Relaxed crystal structures

Hg6Sb5Br7 (Pa-3), relaxed in r2SCAN+rVV10:
{"group": "Pa-3", "cell": {"a": 13.055}, "sites": [["Hg", "24d", 0.0516, 0.1828, 0.6988], ["Sb", "4a", 0, 0, 0], ["Sb", "8c", 0.2355, 0.2355, 0.2355], ["Sb", "8c", 0.3602, 0.3602, 0.3602], ["Br", "4b", 0.5, 0.5, 0.5], ["Br", "24d", 0.0446, 0.5532, 0.2947]]}

CsHg2Br4 (P1), relaxed in r2SCAN+rVV10:
{"group": "P1", "cell": {"a": 7.955, "b": 7.756, "c": 9.705, "alpha": 80.38, "beta": 106, "gamma": 116.54}, "sites": [["Cs", "1a", 0, 0, 0], ["Cs", "1a", 0.2002, 0.7077, 0.6281], ["Hg", "1a", 0.5202, 0.4156, 0.5148], ["Hg", "1a", 0.5763, 0.2486, 0.8918], ["Hg", "1a", 0.5796, 0.8979, 0.2879], ["Hg", "1a", 0.6763, 0.4279, 0.1236], ["Br", "1a", 0.2385, 0.1935, 0.6913], ["Br", "1a", 0.2627, 0.6181, 0.2916], ["Br", "1a", 0.3786, 0.1623, 0.3282], ["Br", "1a", 0.4888, 0.8528, 0.9746], ["Br", "1a", 0.7807, 0.2559, 0.7086], ["Br", "1a", 0.6819, 0.7271, 0.6457], ["Br", "1a", 0.8907, 0.1891, 0.3211], ["Br", "1a", 0.8269, 0.6807, 0.3155]]}

RbHg3Br7 (C2/m), relaxed in r2SCAN+rVV10:
{"group": "C2/m", "cell": {"a": 9.218, "b": 11.412, "c": 6.67, "beta": 95.72}, "sites": [["Rb", "2a", 0, 0, 0], ["Hg", "2b", 0, 0.5, 0], ["Hg", "4h", 0, 0.2627, 0.5], ["Br", "2c", 0, 0, 0.5], ["Br", "4i", 0.3432, 0, 0.2802], ["Br", "8j", 0.1615, 0.2838, 0.2221]]}

Cs2SbBr5 (Pnma), relaxed in r2SCAN+rVV10:
{"group": "Pnma", "cell": {"a": 9.884, "b": 7.744, "c": 15.908}, "sites": [["Cs", "4c", 0.6886, 0.25, 0.0814], ["Cs", "4c", 0.9688, 0.25, 0.8022], ["Sb", "4c", 0.1938, 0.25, 0.0663], ["Br", "4a", 0, 0, 0], ["Br", "4c", 0.3069, 0.25, 0.8986], ["Br", "4c", 0.0412, 0.25, 0.2092], ["Br", "8d", 0.3542, -0.006, 0.1201]]}

Cs2SbBr5 (I4mm), relaxed in r2SCANh:
{"group": "I4mm", "cell": {"a": 8.195, "c": 9.856}, "sites": [["Cs", "4b", 0, 0.5, 0], ["Sb", "2a", 0, 0, 0.2537], ["Br", "2a", 0, 0, -0.0024], ["Br", "8c", 0.2409, 0.2409, 0.2487]]}

CsHg2Br4 (P-1), relaxed in r2SCAN+rVV10:
{"group": "P-1", "cell": {"a": 4.331, "b": 10.266, "c": 11.37, "alpha": 76.39, "beta": 87.51, "gamma": 97.52}, "sites": [["Cs", "2i", 0.7497, 0.4717, 0.2582], ["Hg", "2i", 0.0754, 0.1201, 0.013], ["Hg", "2i", 0.2621, 0.8748, 0.3839], ["Br", "2i", 0.2283, 0.3434, 0.0668], ["Br", "2i", 0.7138, 0.0667, 0.3317], ["Br", "2i", 0.3504, 0.7612, 0.1887], ["Br", "2i", 0.8168, 0.6915, 0.4923]]}
